Relaxed structures from a DFT study of the aqueous equilibrium [Ca(H2O)8]²⁺ + C3H2O4²⁻ ⇌ [Ca(C3H2O4)(H2O)7] + H2O; ligand, in any protonation state: malonate

They can include metastable forms and fragments. Learned potentials proposed many of the starting structures.

A dissolved species (3 C, 1 Ca, 14 H and 10 O atoms, singlet), relaxed in B3LYP-D4 in a continuum of water:
28
pbc="F F F"
Ca 0.718 0.499 -0.63
O -0.021 -1.545 0.322
C -0.305 -1.679 1.552
O 0.546 -1.599 2.478
C -1.762 -1.948 1.935
C -2.746 -1.588 0.822
O -2.853 -0.347 0.527
O -3.387 -2.498 0.251
H -1.993 -1.363 2.838
H -1.849 -3.014 2.195
O 1.148 1.506 -2.827
O -0.878 1.381 0.99
O -1.425 0.198 -1.744
O 2.076 -1.075 -1.842
O 1.592 2.739 -0.279
O 2.245 0.114 1.238
H 0.932 1.011 -3.633
H 0.869 2.416 -3.011
H -1.672 0.775 0.975
H -0.629 1.471 1.921
H -2.116 -0.005 -1.067
H -1.81 0.872 -2.324
H 2.322 -1.949 -1.503
H 2.683 -0.897 -2.577
H 2.264 3.138 -0.853
H 1.767 3.097 0.605
H 2.513 0.835 1.828
H 1.772 -0.545 1.812

A dissolved species (3 C, 1 Ca, 12 H and 9 O atoms, singlet), relaxed in B3LYP-D4 in a continuum of water:
25
pbc="F F F"
Ca -0.4 -0.899 -0.117
O 1.235 0.658 -1.051
C 0.513 1.653 -0.734
O -0.718 1.509 -0.463
C 1.151 3.016 -0.59
C 1.705 3.274 0.829
O 1.621 2.359 1.703
O 2.219 4.402 1.028
H 0.419 3.807 -0.809
H 1.99 3.12 -1.294
O 0.7 -0.134 1.859
O 1.341 -2.41 -0.817
O -2.656 -0.572 0.649
O -1.411 -1.487 -2.213
O -0.914 -2.94 1.059
H 0.34 -0.241 2.751
H 1.037 0.806 1.805
H 1.243 -3.363 -0.969
H 2.054 -2.125 -1.408
H -3.15 0.249 0.5
H -3.326 -1.253 0.816
H -0.9 -1.716 -3.005
H -2.225 -1.075 -2.544
H -1.607 -3.017 1.733
H -0.261 -3.62 1.283

A dissolved species (3 C, 1 Ca, 10 H and 8 O atoms, singlet), relaxed in B3LYP-D4 in a continuum of water:
22
pbc="F F F"
Ca 0.349 -0.024 0.701
O -0.725 1.471 -0.73
C -1.499 0.855 -1.539
O -2.714 0.638 -1.307
C -0.861 0.27 -2.79
C -0.038 -0.998 -2.481
O 0.265 -1.737 -3.44
O 0.301 -1.215 -1.271
H -0.159 1 -3.224
H -1.616 0.024 -3.548
O 2.654 0.385 0.303
O -1.951 -0.64 1.125
O 0.475 1.687 2.346
O 0.908 -1.721 2.263
H 3.196 -0.031 -0.385
H 0.297 -2.344 2.688
H -2.511 -0.202 0.448
H 0.85 1.628 3.239
H -2.402 -0.502 1.972
H 0.112 2.584 2.274
H 3.27 0.892 0.854
H 1.798 -2.02 2.503

A dissolved species (3 C, 1 Ca, 14 H and 10 O atoms, singlet), relaxed in B3LYP-D4 in a continuum of water:
28
pbc="F F F"
Ca -0.595 0.882 -0.358
O 0.022 -0.317 1.58
C 0.009 -1.579 1.711
O -1.012 -2.292 1.501
C 1.311 -2.269 2.09
C 2.201 -2.584 0.871
O 2.191 -1.768 -0.11
O 2.912 -3.611 0.923
H 1.114 -3.201 2.635
H 1.901 -1.6 2.738
O 1.868 0.949 -0.2
O -0.519 2.811 1.073
O -2.539 -0.495 0.21
O -2.547 2.075 -1.191
O 0.086 2.034 -2.378
O -0.006 -1.142 -1.596
H 2.092 -0.009 -0.08
H 2.398 1.244 -0.955
H 0.031 2.86 1.87
H -1.29 3.37 1.256
H -2.12 -1.255 0.702
H -3.101 -0.892 -0.472
H -2.518 2.971 -1.56
H -3.404 2.01 -0.743
H -0.496 2.388 -3.067
H 0.965 1.975 -2.782
H 0.795 -1.503 -1.139
H 0.25 -1.052 -2.526

A dissolved species (3 C, 1 Ca, 12 H and 9 O atoms, singlet), relaxed in B3LYP-D4 in a continuum of water:
25
pbc="F F F"
Ca 0.148 -0.236 -0.635
O -0.509 1.53 0.815
C -1 1.657 1.981
O -1.556 2.695 2.406
C -0.921 0.45 2.938
C 0.055 -0.597 2.433
O -0.316 -1.301 1.437
O 1.205 -0.668 2.942
H -1.935 0.022 2.991
H -0.647 0.81 3.939
O 0.925 1.913 -1.531
O 2.337 -0.5 0.393
O -2.022 0.166 -1.579
O 1.235 -0.724 -2.757
O -0.401 -2.533 -1.22
H 1.889 -0.141 -3.172
H -0.929 -3.077 -0.616
H 3.048 0.151 0.304
H -2.468 1.027 -1.576
H 0.773 2.211 -2.441
H 1.469 -1.62 -3.045
H -0.619 -2.848 -2.11
H 0.48 2.566 -0.965
H 2.195 -0.614 1.362
H -2.435 -0.339 -2.295

A dissolved species (3 C, 1 Ca, 16 H and 11 O atoms, singlet), relaxed in B3LYP-D4 in a continuum of water:
31
pbc="F F F"
Ca -0.42 0.733 -0.581
O 1.058 0.341 1.239
C 0.872 -0.383 2.263
O -0.135 -0.283 3.019
C 1.899 -1.465 2.567
C 1.609 -2.792 1.839
O 1.926 -3.854 2.419
O 1.093 -2.74 0.673
H 1.951 -1.657 3.646
H 2.89 -1.132 2.22
O 1.716 1.83 -1.354
O -0.838 3.143 -0.726
O -2.803 0.648 -1.309
O -1.694 1.285 1.494
O 1.414 -0.933 -1.351
O -1.251 -1.507 0.026
O -0.53 0.777 -3.041
H 2.213 2.372 -0.723
H 2.209 0.992 -1.415
H -1.694 3.513 -0.464
H -0.569 3.649 -1.508
H -3.471 0.49 -0.625
H -3.158 1.377 -1.84
H -1.218 0.733 2.174
H -2.626 1.025 1.548
H 1.427 -1.589 -0.61
H 1.256 -1.456 -2.151
H -1.722 -2.034 -0.636
H -0.48 -2.058 0.305
H 0.276 0.706 -3.574
H -1.2 0.269 -3.524

A dissolved species (3 C, 1 Ca, 16 H and 11 O atoms, singlet), relaxed in B3LYP-D4 in a continuum of water:
31
pbc="F F F"
Ca 0.039 -0.783 0.381
O -1.178 1.259 0.368
C -0.738 2.445 0.449
O -0.096 2.892 1.437
C -0.98 3.353 -0.761
C -0.401 2.646 -1.992
O 0.86 2.642 -2.111
O -1.19 2.043 -2.771
H -0.492 4.323 -0.607
H -2.064 3.494 -0.882
O 0.267 -2.972 -0.741
O -2.369 -1.485 0.06
O 1.814 0.461 -0.746
O 0.8 0.521 2.374
O 2.22 -1.844 1.067
O -0.594 -2.132 2.338
O -0.777 -0.585 -2.03
H 0.784 -3.666 -0.305
H -0.501 -3.426 -1.122
H -2.62 -2.411 0.193
H -2.341 -1.366 -0.907
H 1.54 1.259 -1.261
H 2.569 0.751 -0.212
H 1.75 0.554 2.554
H 0.528 1.456 2.176
H 2.326 -2.08 2.002
H 3.039 -1.38 0.837
H -0.944 -3.03 2.232
H -0.001 -2.182 3.104
H -0.936 0.317 -2.397
H -0.314 -1.072 -2.727

A dissolved species (3 C, 1 Ca, 16 H and 11 O atoms, singlet), relaxed in B3LYP-D4 in a continuum of water:
31
pbc="F F F"
Ca 0.22 0.204 -0.877
O 0.556 -1.308 0.926
C 0.833 -1.062 2.14
O 1.881 -0.475 2.516
C -0.218 -1.472 3.176
C -1.526 -0.768 2.796
O -2.406 -1.423 2.171
O -1.61 0.468 3.062
H -0.349 -2.562 3.133
H 0.105 -1.171 4.181
O 0.471 2.542 -1.688
O 2.021 0.06 -2.593
O -0.516 1.772 0.897
O 0.172 -2.175 -1.705
O -2.148 -0.5 -0.443
O -1.009 0.355 -3.026
O 2.42 0.826 0.186
H 0.788 3.206 -1.057
H 1.013 2.674 -2.481
H 2.89 0.151 -2.172
H 2.087 -0.742 -3.133
H -0.943 1.381 1.697
H -1.097 2.497 0.627
H 0.132 -2.681 -0.877
H -0.594 -2.475 -2.218
H -2.834 0.165 -0.603
H -2.326 -0.831 0.469
H -1.899 -0.028 -3.061
H -1.086 1.209 -3.478
H 2.598 1.763 0.353
H 2.374 0.399 1.081

A dissolved species with 12 outer waters (3 C, 1 Ca, 40 H and 23 O atoms, singlet), relaxed in B3LYP-D4 in a continuum of water:
67
pbc="F F F"
Ca 1.085 -0.125 -0.708
O 1.053 -1.388 1.337
C 1.085 -0.986 2.542
O 2.019 -0.285 3.011
C -0.103 -1.363 3.421
C -1.386 -0.855 2.762
O -2.214 -1.699 2.313
O -1.531 0.397 2.668
H -0.135 -2.457 3.515
H 0.002 -0.913 4.416
O 2.052 1.92 -1.681
O 3 -0.987 -2.117
O 0.179 1.613 0.725
O 0.855 -2.562 -1.565
O -1.412 -0.742 -0.522
O 0.072 0.165 -2.958
O 3.144 0.519 0.705
H 1.866 2.853 -1.416
H 2.19 1.929 -2.641
H 3.862 -1.052 -1.636
H 2.634 -1.889 -2.166
H -0.401 1.28 1.439
H -0.324 2.343 0.287
H 0.718 -3.209 -0.832
H 0.061 -2.635 -2.13
H -2.025 -0.007 -0.286
H -1.543 -1.376 0.204
H -0.471 -0.601 -3.24
H 0.784 0.286 -3.628
H 3.309 1.474 0.705
H 2.863 0.286 1.63
O -1.579 -2.039 -2.906
H -1.796 -1.617 -2.04
H -2.411 -2.36 -3.283
O -1.116 3.621 -0.615
H -1.97 3.811 -0.16
H -1.357 3.155 -1.456
O 2.039 0.631 5.595
H 2.948 0.934 5.738
H 2.03 0.295 4.666
O 2.431 0.568 -4.288
H 2.815 -0.065 -3.635
H 2.693 0.247 -5.163
O 5.136 -0.956 -0.426
H 5.889 -0.395 -0.669
H 4.533 -0.373 0.097
O 1.456 4.452 -0.816
H 1.556 5.148 -1.483
H 0.482 4.314 -0.727
O -1.871 -4.344 1.895
H -2.599 -4.571 1.298
H -1.994 -3.379 2.094
O -3.539 3.776 0.699
H -3.554 2.785 0.682
H -4.277 4.053 0.134
O -3.199 1.082 0.633
H -2.642 0.901 1.435
H -3.925 0.427 0.726
O 0.634 -4.018 0.751
H -0.269 -4.235 1.081
H 0.788 -3.105 1.091
O -4.698 -1.158 1.33
H -3.804 -1.382 1.698
H -4.85 -1.808 0.628
O -1.669 2.279 -2.919
H -2.553 1.882 -2.892
H -1.045 1.511 -2.946

A dissolved species with 12 outer waters (3 C, 1 Ca, 36 H and 21 O atoms, singlet), relaxed in B3LYP-D4 in a continuum of water:
61
pbc="F F F"
Ca -0.304 0 0.039
O -1.274 1.678 1.427
C -1.603 1.846 2.646
O -1.974 2.938 3.134
C -1.576 0.631 3.584
C -0.547 -0.413 3.186
O -0.785 -1.088 2.131
O 0.5 -0.531 3.872
H -2.58 0.178 3.525
H -1.411 0.976 4.611
O 0.816 2.09 -0.784
O 1.855 -0.246 1.22
O -1.94 0.643 -1.607
O 1.046 -0.748 -1.897
O -1.437 -2.044 -0.572
H 1.336 -0.004 -2.47
H -1.645 -2.894 -0.119
H 2.419 0.566 1.162
H -1.98 1.539 -2.026
H 0.973 2.046 -1.755
H 1.861 -1.218 -1.588
H -1.506 -2.205 -1.532
H 0.269 2.892 -0.63
H 1.73 -0.427 2.17
H -2.049 0.006 -2.33
O 0.343 -3.544 2.03
H 0.962 -3.537 2.794
H -0.022 -2.62 2.024
O -1.96 -4.387 0.812
H -1.825 -5.182 0.275
H -1.151 -4.312 1.366
O 3.08 2.122 0.737
H 2.33 2.233 0.101
H 3.877 2.066 0.188
O -1.008 -1.722 -3.386
H -0.848 -2.513 -3.923
H -0.152 -1.522 -2.932
O 1.498 -4.27 -0.319
H 0.799 -4.185 -0.984
H 1.064 -4.009 0.534
O -0.902 0.653 -4.857
H -0.741 0.471 -5.795
H -1.001 -0.234 -4.436
O 1.244 1.536 -3.435
H 1.97 1.827 -4.005
H 0.494 1.286 -4.035
O 1.936 -2.843 4.191
H 1.474 -1.977 4.061
H 2.855 -2.679 3.932
O -1.571 5.449 2.135
H -0.787 5.794 2.588
H -1.709 4.543 2.513
O -1.163 3.879 -0.117
H -1.219 4.643 0.497
H -1.324 3.097 0.476
O -2.058 3.184 -2.577
H -1.759 3.581 -1.721
H -1.328 3.341 -3.195
O 3.066 -2.02 -0.597
H 2.575 -2.873 -0.504
H 2.766 -1.483 0.168
